Relaxed surfaces of Na2PbO2 (Pbcn)

Miller indices refer to the conventional cell with roughly a = 16.7 Å, b = 6.9 Å, c = 6.0 Å. A slab's termination, or an adsorbate's site, needn't be the most stable one. Unless it was free, the lattice is the bulk crystal's, which may come from another functional.

A (100) slab (16 Na, 16 O and 8 Pb atoms), relaxed in r2SCAN+rVV10:
40
Lattice="5.9121 0 0 0 6.8511 0 0 0 28.5748" pbc="T T F"
Pb 0.402 2.485 7.395
Pb 3.358 4.366 7.395
Na 3.445 0.885 7.906
Na 0.489 5.966 7.906
O 2.317 2.728 8.514
O 5.273 4.124 8.514
O 5.524 0.987 8.697
O 2.568 5.864 8.697
Na 1.47 0.875 10.134
Na 4.442 2.596 10.127
Na 1.486 4.256 10.127
Na 4.426 5.977 10.134
O 3.338 1.004 11.559
O 0.382 5.847 11.559
O 0.646 2.721 11.737
O 3.602 4.13 11.737
Na 5.421 0.87 12.394
Na 2.465 5.981 12.394
Pb 2.556 2.495 12.849
Pb 5.513 4.357 12.849
Pb 5.513 0.931 15.726
Pb 2.556 5.92 15.726
Na 2.465 2.556 16.181
Na 5.421 4.295 16.181
O 3.602 0.704 16.838
O 0.646 6.147 16.838
O 0.382 2.421 17.016
O 3.338 4.43 17.016
Na 1.486 0.83 18.448
Na 4.426 2.551 18.44
Na 1.47 4.3 18.44
Na 4.442 6.021 18.448
O 2.568 2.438 19.878
O 5.524 4.413 19.878
O 5.273 0.698 20.061
O 2.317 6.153 20.061
Na 0.489 2.54 20.669
Na 3.445 4.311 20.669
Pb 3.358 0.941 21.179
Pb 0.402 5.911 21.179
